Relaxed structures from a DFT study of these cases:
- a 2-atom Au cluster on bare TiC(100)
- a single Au adatom on bare TiC(100)
- a 3-atom Au cluster on bare TiC(100)
- a 4-atom Au cluster on bare TiC(100)
- a 5-atom Au cluster on bare TiC(100)
- a 6-atom Au cluster on bare TiC(100)

They can include metastable forms and reference structures, such as a clean host or a free molecule. Learned potentials proposed many of the starting structures, and made any amorphous part.

A slab (Au6C52Ti52), relaxed in r2SCAN+rVV10 with the first 52 atoms held:
110
Lattice="11.0156 0 0 0 11.0156 0 0 0 25" pbc="T T F"
C 0 0 2
Ti 2.118 0.424 2
C 4.237 0.847 2
Ti 6.355 1.271 2
C 8.474 1.695 2
Ti 10.592 2.118 2
C 1.695 2.542 2
Ti 3.813 2.966 2
C 5.932 3.389 2
Ti 8.05 3.813 2
C 10.168 4.237 2
Ti 1.271 4.66 2
C 3.389 5.084 2
Ti 5.508 5.508 2
C 7.626 5.932 2
Ti 9.745 6.355 2
C 0.847 6.779 2
Ti 2.966 7.202 2
C 5.084 7.626 2
Ti 7.202 8.05 2
C 9.321 8.474 2
Ti 0.424 8.897 2
C 2.542 9.321 2
Ti 4.66 9.745 2
C 6.779 10.168 2
Ti 8.897 10.592 2
Ti 0 0 4.16
C 2.118 0.424 4.16
Ti 4.237 0.847 4.16
C 6.355 1.271 4.16
Ti 8.474 1.695 4.16
C 10.592 2.118 4.16
Ti 1.695 2.542 4.16
C 3.813 2.966 4.16
Ti 5.932 3.389 4.16
C 8.05 3.813 4.16
Ti 10.168 4.237 4.16
C 1.271 4.66 4.16
Ti 3.389 5.084 4.16
C 5.508 5.508 4.16
Ti 7.626 5.932 4.16
C 9.745 6.355 4.16
Ti 0.847 6.779 4.16
C 2.966 7.202 4.16
Ti 5.084 7.626 4.16
C 7.202 8.05 4.16
Ti 9.321 8.474 4.16
C 0.424 8.897 4.16
Ti 2.542 9.321 4.16
C 4.66 9.745 4.16
Ti 6.779 10.168 4.16
C 8.897 10.592 4.16
Ti 2.115 0.419 6.293
C 4.236 0.839 6.31
Ti 6.353 1.273 6.315
C 8.475 1.697 6.331
Ti 10.595 2.121 6.301
C 1.688 2.546 6.318
Ti 3.803 2.972 6.297
C 5.94 3.394 6.311
Ti 8.047 3.816 6.313
C 10.173 4.238 6.333
Ti 1.276 4.656 6.306
C 3.383 5.087 6.318
Ti 5.511 5.512 6.295
C 7.63 5.934 6.322
Ti 9.75 6.354 6.299
C 0.848 6.773 6.324
Ti 2.964 7.198 6.298
C 5.083 7.629 6.317
Ti 7.205 8.053 6.293
C 9.324 8.475 6.314
Ti 0.421 8.893 6.291
C 2.541 9.317 6.319
Ti 4.655 9.747 6.311
C 6.779 10.166 6.33
Ti 8.903 10.589 6.293
C 11.012 11.012 6.311
Ti 4.198 0.873 8.402
Ti 8.506 1.677 8.408
Ti 1.686 2.507 8.424
C 3.834 2.95 8.393
Ti 5.891 3.413 8.405
Ti 10.175 4.244 8.421
Ti 3.414 5.105 8.424
Ti 7.639 5.97 8.403
Ti 0.842 6.789 8.408
Ti 5.085 7.615 8.399
Ti 9.327 8.473 8.396
Ti 2.51 9.297 8.401
Ti 6.806 10.148 8.408
Ti -0.001 11.01 8.392
C 2.085 0.42 8.457
C 6.388 1.249 8.473
C 10.598 2.103 8.498
C 8.098 3.829 8.523
C 5.496 5.536 8.459
C 9.748 6.372 8.498
C 2.96 7.2 8.491
C 7.216 8.046 8.495
C 0.425 8.892 8.498
C 4.665 9.698 8.516
C 8.905 10.584 8.501
C 1.256 4.673 8.579
Au 5.977 1.523 10.565
Au 7.351 3.988 10.568
Au 2.123 4.089 10.629
Au 4.23 10.321 10.562
Au 3.282 1.684 11.291
Au 4.788 3.95 11.29

A slab (Au6C52Ti52), relaxed in r2SCAN+rVV10 with the first 52 atoms held:
110
Lattice="11.0156 0 0 0 11.0156 0 0 0 25" pbc="T T F"
C 0 0 2
Ti 2.118 0.424 2
C 4.237 0.847 2
Ti 6.355 1.271 2
C 8.474 1.695 2
Ti 10.592 2.118 2
C 1.695 2.542 2
Ti 3.813 2.966 2
C 5.932 3.389 2
Ti 8.05 3.813 2
C 10.168 4.237 2
Ti 1.271 4.66 2
C 3.389 5.084 2
Ti 5.508 5.508 2
C 7.626 5.932 2
Ti 9.745 6.355 2
C 0.847 6.779 2
Ti 2.966 7.202 2
C 5.084 7.626 2
Ti 7.202 8.05 2
C 9.321 8.474 2
Ti 0.424 8.897 2
C 2.542 9.321 2
Ti 4.66 9.745 2
C 6.779 10.168 2
Ti 8.897 10.592 2
Ti 0 0 4.16
C 2.118 0.424 4.16
Ti 4.237 0.847 4.16
C 6.355 1.271 4.16
Ti 8.474 1.695 4.16
C 10.592 2.118 4.16
Ti 1.695 2.542 4.16
C 3.813 2.966 4.16
Ti 5.932 3.389 4.16
C 8.05 3.813 4.16
Ti 10.168 4.237 4.16
C 1.271 4.66 4.16
Ti 3.389 5.084 4.16
C 5.508 5.508 4.16
Ti 7.626 5.932 4.16
C 9.745 6.355 4.16
Ti 0.847 6.779 4.16
C 2.966 7.202 4.16
Ti 5.084 7.626 4.16
C 7.202 8.05 4.16
Ti 9.321 8.474 4.16
C 0.424 8.897 4.16
Ti 2.542 9.321 4.16
C 4.66 9.745 4.16
Ti 6.779 10.168 4.16
C 8.897 10.592 4.16
C 0 0.001 6.335
Ti 2.12 0.43 6.291
C 4.232 0.849 6.321
Ti 6.352 1.284 6.286
C 8.475 1.699 6.32
Ti 10.593 2.126 6.287
C 1.695 2.544 6.314
Ti 3.81 2.971 6.285
C 5.93 3.391 6.313
Ti 8.05 3.813 6.284
C 10.17 4.235 6.313
Ti 1.274 4.655 6.285
C 3.389 5.082 6.314
Ti 5.506 5.5 6.287
C 7.625 5.928 6.32
Ti 9.748 6.342 6.285
C 0.853 6.777 6.321
Ti 2.963 7.196 6.291
C 5.084 7.625 6.335
Ti 7.198 8.042 6.303
C 9.322 8.47 6.333
Ti 0.428 8.895 6.302
C 2.542 9.321 6.337
Ti 4.656 9.747 6.302
C 6.778 10.172 6.333
Ti 8.902 10.6 6.303
Ti 0.027 0.052 8.405
Ti 4.22 0.89 8.396
Ti 8.468 1.74 8.4
Ti 1.694 2.552 8.393
Ti 5.924 3.392 8.389
Ti 10.176 4.234 8.389
Ti 3.39 5.074 8.393
Ti 7.632 5.887 8.4
Ti 0.865 6.736 8.396
Ti 5.057 7.574 8.405
Ti 9.334 8.412 8.384
Ti 2.542 9.321 8.409
Ti 6.766 10.23 8.384
C 2.11 0.442 8.503
C 6.344 1.295 8.482
C 10.599 2.133 8.497
C 3.809 2.969 8.497
C 8.05 3.813 8.496
C 1.275 4.657 8.497
C 5.5 5.493 8.497
C 9.756 6.331 8.482
C 2.974 7.184 8.503
C 7.204 8.007 8.485
C 0.457 8.883 8.491
C 4.627 9.758 8.491
C 8.896 10.635 8.485
Au 0.056 8.838 10.54
Au 5.028 9.804 10.54
Au 7.349 8.068 10.55
Au 8.75 10.574 10.55
Au 9.303 8.72 12.482
Au 6.797 9.922 12.482

A slab (Au6C52Ti52), relaxed in r2SCAN+rVV10 with the first 52 atoms held:
110
Lattice="11.0156 0 0 0 11.0156 0 0 0 25" pbc="T T F"
C 0 0 2
Ti 2.118 0.424 2
C 4.237 0.847 2
Ti 6.355 1.271 2
C 8.474 1.695 2
Ti 10.592 2.118 2
C 1.695 2.542 2
Ti 3.813 2.966 2
C 5.932 3.389 2
Ti 8.05 3.813 2
C 10.168 4.237 2
Ti 1.271 4.66 2
C 3.389 5.084 2
Ti 5.508 5.508 2
C 7.626 5.932 2
Ti 9.745 6.355 2
C 0.847 6.779 2
Ti 2.966 7.202 2
C 5.084 7.626 2
Ti 7.202 8.05 2
C 9.321 8.474 2
Ti 0.424 8.897 2
C 2.542 9.321 2
Ti 4.66 9.745 2
C 6.779 10.168 2
Ti 8.897 10.592 2
Ti 0 0 4.16
C 2.118 0.424 4.16
Ti 4.237 0.847 4.16
C 6.355 1.271 4.16
Ti 8.474 1.695 4.16
C 10.592 2.118 4.16
Ti 1.695 2.542 4.16
C 3.813 2.966 4.16
Ti 5.932 3.389 4.16
C 8.05 3.813 4.16
Ti 10.168 4.237 4.16
C 1.271 4.66 4.16
Ti 3.389 5.084 4.16
C 5.508 5.508 4.16
Ti 7.626 5.932 4.16
C 9.745 6.355 4.16
Ti 0.847 6.779 4.16
C 2.966 7.202 4.16
Ti 5.084 7.626 4.16
C 7.202 8.05 4.16
Ti 9.321 8.474 4.16
C 0.424 8.897 4.16
Ti 2.542 9.321 4.16
C 4.66 9.745 4.16
Ti 6.779 10.168 4.16
C 8.897 10.592 4.16
C 0.004 0.001 6.326
Ti 2.119 0.421 6.293
C 4.236 0.845 6.324
Ti 6.346 1.266 6.304
C 8.474 1.691 6.333
Ti 10.602 2.111 6.3
C 1.696 2.539 6.327
Ti 3.812 2.966 6.29
C 5.928 3.388 6.331
Ti 8.045 3.817 6.313
C 10.172 4.238 6.332
Ti 1.28 4.663 6.29
C 3.389 5.085 6.314
Ti 5.5 5.513 6.288
C 7.624 5.934 6.331
Ti 9.747 6.364 6.303
C 0.849 6.785 6.32
Ti 2.968 7.206 6.287
C 5.081 7.626 6.314
Ti 7.198 8.051 6.289
C 9.322 8.473 6.323
Ti 0.429 8.896 6.29
C 2.543 9.321 6.314
Ti 4.656 9.741 6.291
C 6.774 10.164 6.321
Ti 8.898 10.585 6.29
Ti 4.211 0.83 8.401
Ti 8.48 1.643 8.386
Ti 1.73 2.543 8.407
Ti 5.884 3.413 8.407
Ti 10.222 4.252 8.384
Ti 3.386 5.093 8.389
Ti 7.586 5.966 8.406
Ti 0.884 6.799 8.397
Ti 5.072 7.63 8.394
Ti 9.323 8.497 8.397
Ti 2.548 9.32 8.394
Ti 6.767 10.131 8.397
Ti 0.018 10.982 8.407
C 2.129 0.416 8.502
C 6.32 1.241 8.482
C 10.618 2.103 8.505
C 3.805 2.97 8.5
C 8.022 3.832 8.473
C 1.289 4.668 8.483
C 5.492 5.517 8.494
C 9.759 6.398 8.481
C 2.966 7.206 8.496
C 7.192 8.052 8.497
C 0.435 8.908 8.499
C 4.652 9.73 8.498
C 8.901 10.576 8.482
Au 6.73 1.299 10.535
Au 9.858 5.999 10.534
Au 10.372 2.268 10.563
Au 7.974 3.862 10.559
Au 8.401 1.9 12.478
Au 9.949 4.228 12.479

A slab (Au6C52Ti52), relaxed in RPBE with the first 52 atoms held:
110
Lattice="11.0156 0 0 0 11.0156 0 0 0 25" pbc="T T F"
C 0 0 2
Ti 2.118 0.424 2
C 4.237 0.847 2
Ti 6.355 1.271 2
C 8.474 1.695 2
Ti 10.592 2.118 2
C 1.695 2.542 2
Ti 3.813 2.966 2
C 5.932 3.389 2
Ti 8.05 3.813 2
C 10.168 4.237 2
Ti 1.271 4.66 2
C 3.389 5.084 2
Ti 5.508 5.508 2
C 7.626 5.932 2
Ti 9.745 6.355 2
C 0.847 6.779 2
Ti 2.966 7.202 2
C 5.084 7.626 2
Ti 7.202 8.05 2
C 9.321 8.474 2
Ti 0.424 8.897 2
C 2.542 9.321 2
Ti 4.66 9.745 2
C 6.779 10.168 2
Ti 8.897 10.592 2
Ti 0 0 4.16
C 2.118 0.424 4.16
Ti 4.237 0.847 4.16
C 6.355 1.271 4.16
Ti 8.474 1.695 4.16
C 10.592 2.118 4.16
Ti 1.695 2.542 4.16
C 3.813 2.966 4.16
Ti 5.932 3.389 4.16
C 8.05 3.813 4.16
Ti 10.168 4.237 4.16
C 1.271 4.66 4.16
Ti 3.389 5.084 4.16
C 5.508 5.508 4.16
Ti 7.626 5.932 4.16
C 9.745 6.355 4.16
Ti 0.847 6.779 4.16
C 2.966 7.202 4.16
Ti 5.084 7.626 4.16
C 7.202 8.05 4.16
Ti 9.321 8.474 4.16
C 0.424 8.897 4.16
Ti 2.542 9.321 4.16
C 4.66 9.745 4.16
Ti 6.779 10.168 4.16
C 8.897 10.592 4.16
C 11.013 -0.001 6.342
Ti 2.117 0.421 6.317
C 4.238 0.844 6.346
Ti 6.358 1.275 6.322
Ti 10.586 2.121 6.325
Ti 3.81 2.963 6.321
C 5.939 3.389 6.348
Ti 8.045 3.817 6.322
Ti 1.273 4.657 6.334
C 3.38 5.081 6.348
Ti 5.516 5.503 6.326
C 7.631 5.926 6.349
Ti 9.742 6.352 6.326
Ti 2.968 7.2 6.341
C 5.083 7.634 6.346
Ti 7.205 8.054 6.319
C 9.324 8.477 6.339
Ti 0.419 8.899 6.317
Ti 4.665 9.743 6.331
C 6.779 10.171 6.348
Ti 8.9 10.596 6.314
C 8.473 1.701 6.352
C 1.691 2.541 6.351
C 10.163 4.235 6.363
C 0.847 6.776 6.361
C 2.544 9.322 6.36
Ti 11.01 0 8.446
Ti 4.239 0.859 8.449
Ti 9.322 8.479 8.441
Ti 8.477 1.685 8.461
Ti 1.685 2.507 8.455
C 3.825 2.94 8.528
Ti 5.913 3.374 8.475
Ti 10.161 4.231 8.476
Ti 3.417 5.06 8.468
C 5.492 5.519 8.478
Ti 7.633 5.958 8.477
Ti 0.817 6.795 8.461
Ti 5.119 7.611 8.465
C 7.234 8.052 8.526
Ti 2.518 9.341 8.461
Ti 6.808 10.188 8.453
C 2.106 0.427 8.565
C 6.361 1.272 8.556
C 10.588 2.103 8.566
C 1.23 4.644 8.613
C 9.74 6.368 8.564
C 2.937 7.222 8.562
C 0.416 8.905 8.572
C 4.66 9.784 8.603
C 8.897 10.598 8.569
C 8.057 3.806 8.682
Au 1.951 4.449 10.727
Au 3.358 6.941 10.695
Au 5.111 9.204 10.719
Au 7.16 4.409 10.803
Au 4.484 4.531 11.697
Au 6.019 6.838 11.689

A slab (Au6C52Ti52), relaxed in PBEsol with the first 52 atoms held:
110
Lattice="11.0156 0 0 0 11.0156 0 0 0 25" pbc="T T F"
C 0 0 2
Ti 2.118 0.424 2
C 4.237 0.847 2
Ti 6.355 1.271 2
C 8.474 1.695 2
Ti 10.592 2.118 2
C 1.695 2.542 2
Ti 3.813 2.966 2
C 5.932 3.389 2
Ti 8.05 3.813 2
C 10.168 4.237 2
Ti 1.271 4.66 2
C 3.389 5.084 2
Ti 5.508 5.508 2
C 7.626 5.932 2
Ti 9.745 6.355 2
C 0.847 6.779 2
Ti 2.966 7.202 2
C 5.084 7.626 2
Ti 7.202 8.05 2
C 9.321 8.474 2
Ti 0.424 8.897 2
C 2.542 9.321 2
Ti 4.66 9.745 2
C 6.779 10.168 2
Ti 8.897 10.592 2
Ti 0 0 4.16
C 2.118 0.424 4.16
Ti 4.237 0.847 4.16
C 6.355 1.271 4.16
Ti 8.474 1.695 4.16
C 10.592 2.118 4.16
Ti 1.695 2.542 4.16
C 3.813 2.966 4.16
Ti 5.932 3.389 4.16
C 8.05 3.813 4.16
Ti 10.168 4.237 4.16
C 1.271 4.66 4.16
Ti 3.389 5.084 4.16
C 5.508 5.508 4.16
Ti 7.626 5.932 4.16
C 9.745 6.355 4.16
Ti 0.847 6.779 4.16
C 2.966 7.202 4.16
Ti 5.084 7.626 4.16
C 7.202 8.05 4.16
Ti 9.321 8.474 4.16
C 0.424 8.897 4.16
Ti 2.542 9.321 4.16
C 4.66 9.745 4.16
Ti 6.779 10.168 4.16
C 8.897 10.592 4.16
C 11.013 -0.001 6.289
Ti 2.116 0.42 6.269
C 4.237 0.844 6.294
Ti 6.357 1.274 6.273
C 8.473 1.7 6.299
Ti 10.586 2.12 6.275
C 1.691 2.539 6.298
Ti 3.809 2.961 6.269
C 5.937 3.386 6.294
Ti 8.045 3.816 6.285
C 10.163 4.235 6.309
Ti 1.273 4.657 6.291
C 3.382 5.079 6.287
Ti 5.519 5.501 6.268
C 7.632 5.929 6.294
Ti 9.742 6.354 6.276
C 0.845 6.777 6.306
Ti 2.966 7.201 6.292
C 5.087 7.634 6.285
Ti 7.206 8.056 6.267
C 9.324 8.478 6.287
Ti 0.418 8.901 6.269
C 2.542 9.323 6.305
Ti 4.665 9.743 6.289
C 6.78 10.172 6.296
Ti 8.901 10.596 6.267
Ti 9.324 8.481 8.347
Ti 11.01 0.001 8.351
Ti 4.235 0.859 8.356
Ti 8.478 1.682 8.363
Ti 1.681 2.502 8.359
C 3.821 2.934 8.432
Ti 5.904 3.365 8.374
Ti 10.161 4.23 8.377
Ti 3.431 5.061 8.356
C 5.491 5.519 8.364
Ti 7.638 5.971 8.374
Ti 0.815 6.798 8.364
C 2.929 7.227 8.434
Ti 5.124 7.598 8.354
C 7.239 8.059 8.431
Ti 2.514 9.342 8.365
Ti 6.812 10.192 8.357
C 2.103 0.426 8.456
C 6.361 1.272 8.455
C 10.589 2.101 8.461
C 8.066 3.799 8.548
C 1.22 4.644 8.488
C 9.739 6.371 8.458
C 0.415 8.905 8.463
C 4.655 9.794 8.481
C 8.898 10.599 8.459
Au 7.217 4.371 10.543
Au 1.951 4.514 10.497
Au 3.341 6.952 10.498
Au 5.053 9.176 10.492
Au 4.544 4.524 11.136
Au 6.049 6.782 11.13

A slab (Au6C52Ti52), relaxed in RPBE with the first 52 atoms held:
110
Lattice="11.0156 0 0 0 11.0156 0 0 0 25" pbc="T T F"
C 0 0 2
Ti 2.118 0.424 2
C 4.237 0.847 2
Ti 6.355 1.271 2
C 8.474 1.695 2
Ti 10.592 2.118 2
C 1.695 2.542 2
Ti 3.813 2.966 2
C 5.932 3.389 2
Ti 8.05 3.813 2
C 10.168 4.237 2
Ti 1.271 4.66 2
C 3.389 5.084 2
Ti 5.508 5.508 2
C 7.626 5.932 2
Ti 9.745 6.355 2
C 0.847 6.779 2
Ti 2.966 7.202 2
C 5.084 7.626 2
Ti 7.202 8.05 2
C 9.321 8.474 2
Ti 0.424 8.897 2
C 2.542 9.321 2
Ti 4.66 9.745 2
C 6.779 10.168 2
Ti 8.897 10.592 2
Ti 0 0 4.16
C 2.118 0.424 4.16
Ti 4.237 0.847 4.16
C 6.355 1.271 4.16
Ti 8.474 1.695 4.16
C 10.592 2.118 4.16
Ti 1.695 2.542 4.16
C 3.813 2.966 4.16
Ti 5.932 3.389 4.16
C 8.05 3.813 4.16
Ti 10.168 4.237 4.16
C 1.271 4.66 4.16
Ti 3.389 5.084 4.16
C 5.508 5.508 4.16
Ti 7.626 5.932 4.16
C 9.745 6.355 4.16
Ti 0.847 6.779 4.16
C 2.966 7.202 4.16
Ti 5.084 7.626 4.16
C 7.202 8.05 4.16
Ti 9.321 8.474 4.16
C 0.424 8.897 4.16
Ti 2.542 9.321 4.16
C 4.66 9.745 4.16
Ti 6.779 10.168 4.16
C 8.897 10.592 4.16
Ti 2.12 0.429 6.317
C 4.231 0.849 6.348
Ti 6.352 1.282 6.313
C 8.475 1.698 6.349
Ti 10.593 2.125 6.314
C 1.695 2.545 6.34
Ti 3.81 2.971 6.31
C 5.93 3.391 6.338
Ti 8.05 3.813 6.309
C 10.17 4.235 6.338
Ti 1.274 4.655 6.31
C 3.389 5.081 6.34
Ti 5.506 5.501 6.314
C 7.625 5.929 6.349
Ti 9.747 6.344 6.313
C 0.853 6.777 6.348
Ti 2.964 7.197 6.317
Ti 7.199 8.043 6.335
Ti 0.427 8.895 6.33
Ti 4.657 9.747 6.33
Ti 8.901 10.598 6.335
C 11.014 0 6.365
C 5.086 7.626 6.365
C 9.322 8.471 6.369
C 2.542 9.321 6.365
C 6.778 10.171 6.369
Ti 4.22 0.891 8.446
Ti 1.695 2.552 8.443
Ti 5.924 3.393 8.438
Ti 10.175 4.234 8.438
Ti 3.389 5.074 8.443
Ti 0.864 6.736 8.446
Ti 0.027 0.051 8.461
C 6.343 1.297 8.548
Ti 8.469 1.739 8.453
Ti 7.631 5.887 8.453
C 9.756 6.329 8.548
Ti 5.057 7.575 8.461
Ti 9.335 8.414 8.451
Ti 2.542 9.321 8.461
Ti 6.765 10.228 8.451
C 2.111 0.444 8.568
C 10.601 2.135 8.565
C 3.809 2.97 8.567
C 8.05 3.813 8.567
C 1.275 4.657 8.567
C 5.499 5.491 8.565
C 2.973 7.182 8.568
C 7.204 8.007 8.575
C 0.456 8.882 8.574
C 4.628 9.759 8.574
C 8.896 10.635 8.575
Au 7.351 8.05 10.682
Au 0.096 8.827 10.667
Au 4.988 9.815 10.667
Au 8.749 10.592 10.682
Au 9.357 8.744 12.7
Au 6.743 9.898 12.7

A slab (Au6C52Ti52), relaxed in PBEsol with the first 52 atoms held:
110
Lattice="11.0156 0 0 0 11.0156 0 0 0 25" pbc="T T F"
C 0 0 2
Ti 2.118 0.424 2
C 4.237 0.847 2
Ti 6.355 1.271 2
C 8.474 1.695 2
Ti 10.592 2.118 2
C 1.695 2.542 2
Ti 3.813 2.966 2
C 5.932 3.389 2
Ti 8.05 3.813 2
C 10.168 4.237 2
Ti 1.271 4.66 2
C 3.389 5.084 2
Ti 5.508 5.508 2
C 7.626 5.932 2
Ti 9.745 6.355 2
C 0.847 6.779 2
Ti 2.966 7.202 2
C 5.084 7.626 2
Ti 7.202 8.05 2
C 9.321 8.474 2
Ti 0.424 8.897 2
C 2.542 9.321 2
Ti 4.66 9.745 2
C 6.779 10.168 2
Ti 8.897 10.592 2
Ti 0 0 4.16
C 2.118 0.424 4.16
Ti 4.237 0.847 4.16
C 6.355 1.271 4.16
Ti 8.474 1.695 4.16
C 10.592 2.118 4.16
Ti 1.695 2.542 4.16
C 3.813 2.966 4.16
Ti 5.932 3.389 4.16
C 8.05 3.813 4.16
Ti 10.168 4.237 4.16
C 1.271 4.66 4.16
Ti 3.389 5.084 4.16
C 5.508 5.508 4.16
Ti 7.626 5.932 4.16
C 9.745 6.355 4.16
Ti 0.847 6.779 4.16
C 2.966 7.202 4.16
Ti 5.084 7.626 4.16
C 7.202 8.05 4.16
Ti 9.321 8.474 4.16
C 0.424 8.897 4.16
Ti 2.542 9.321 4.16
C 4.66 9.745 4.16
Ti 6.779 10.168 4.16
C 8.897 10.592 4.16
C 0 0.001 6.309
Ti 2.121 0.43 6.271
C 4.231 0.85 6.297
Ti 6.352 1.284 6.266
C 8.475 1.699 6.295
Ti 10.594 2.126 6.267
C 1.695 2.545 6.288
Ti 3.81 2.971 6.265
C 5.93 3.392 6.287
Ti 8.05 3.813 6.263
C 10.17 4.234 6.287
Ti 1.274 4.655 6.265
C 3.389 5.081 6.288
Ti 5.506 5.5 6.267
C 7.625 5.927 6.295
Ti 9.748 6.342 6.266
C 0.853 6.777 6.297
Ti 2.963 7.196 6.271
C 5.084 7.625 6.309
Ti 7.197 8.043 6.284
C 9.323 8.469 6.307
Ti 0.428 8.895 6.283
C 2.542 9.321 6.312
Ti 4.656 9.747 6.283
C 6.777 10.173 6.307
Ti 8.902 10.599 6.284
Ti 1.695 2.552 8.348
Ti 5.924 3.393 8.344
Ti 10.175 4.233 8.344
Ti 3.389 5.074 8.348
Ti 9.333 8.411 8.344
Ti 6.767 10.231 8.344
Ti 0.028 0.052 8.364
Ti 4.221 0.891 8.354
C 6.343 1.298 8.445
Ti 8.469 1.74 8.358
Ti 7.631 5.886 8.358
C 9.756 6.328 8.445
Ti 0.863 6.736 8.354
Ti 5.057 7.575 8.364
C 7.203 8.003 8.44
Ti 2.542 9.321 8.368
C 8.897 10.639 8.44
C 2.111 0.444 8.463
C 10.6 2.135 8.459
C 3.809 2.97 8.459
C 8.05 3.813 8.457
C 1.275 4.656 8.459
C 5.499 5.492 8.459
C 2.973 7.182 8.463
C 0.46 8.881 8.452
C 4.624 9.761 8.452
Au 7.341 8.085 10.486
Au 0.05 8.856 10.479
Au 5.034 9.786 10.479
Au 8.758 10.557 10.486
Au 9.287 8.716 12.407
Au 6.812 9.925 12.407
